Crystal record: RaS2 (C2/c)

The starting structure is a guess, made by putting other elements into another crystal's structure, with its cell estimated from like compounds, by learned potentials and a fit to DFT's volumes.

PBEsol: plane-wave DFT (our DFT code), gave the structure
HSE06: hybrid DFT (VASP), at the PBEsol geometry
r2SCAN: meta-GGA DFT (VASP), at the PBEsol geometry

Computing times, on virtual CPUs of a shared AMD EPYC server
Method | k-points | One run
PBEsol (our DFT code) | 6×6×3 | 40 s on 1 CPU
r2SCAN (VASP) | 6×6×3 | not given
mTASK (VASP) | 6×6×3 | not given
HSE12s (our DFT code) | 3×3×2 | 59 s on 1 CPU
HSE06 (VASP) | 3×3×2 | not given
One run is the wall time to compute the 6-atom cell from scratch, at fixed geometry with those k-points, plus any analysis of its bands, orbitals and charges, which differs between methods. Semilocal runs correct the energies, forces and stresses of HSE12s (our DFT code) and HSE06 (VASP) for a coarse k-mesh, and a single run's time leaves them out.

Spin-orbit coupling is left out of the properties listed below, though the crystal holds Ra. The formation energy's elemental references include the S8 molecule. The HSE06 k-mesh is coarse, which can put its gap about 0.05 eV off.

The crystal is monoclinic (C2/c). Its primitive cell in JSON:
{"lattice_angstrom": [[4.6232, -2.4046, -0.3674], [4.6232, 2.4046, -0.3674], [-4.2155, 0.0, 8.5602]], "species": ["S", "S", "S", "S", "Ra", "Ra"], "fractional": [[0.7103, 0.5126, 0.5207], [0.2897, 0.4874, 0.4793], [0.4874, 0.2897, 0.9793], [0.5126, 0.7103, 0.0207], [0.8984, 0.1016, 0.75], [0.1016, 0.8984, 0.25]]}

Property | Method and value
Band gap (eV) | PBEsol gives 1.57, HSE06 gives 2.78, r2SCAN gives 1.99
Formation energy (eV/atom) | PBEsol gives −1.401
Volume per atom (Å³) | PBEsol gives 30.48
Bulk modulus (GPa) | PBEsol gives 36
Harmonic-mean hole mass (m_e) | HSE06 gives 1.45

In PBEsol the gap is direct; the valence edge is mainly S p; the conduction edge is mainly S p. The machine-learned potential PET-MAD-S 1.6 has no result, as it relaxes the parent to another structure.

At 0 K, PBEsol finds no imaginary vibration at the zone centre.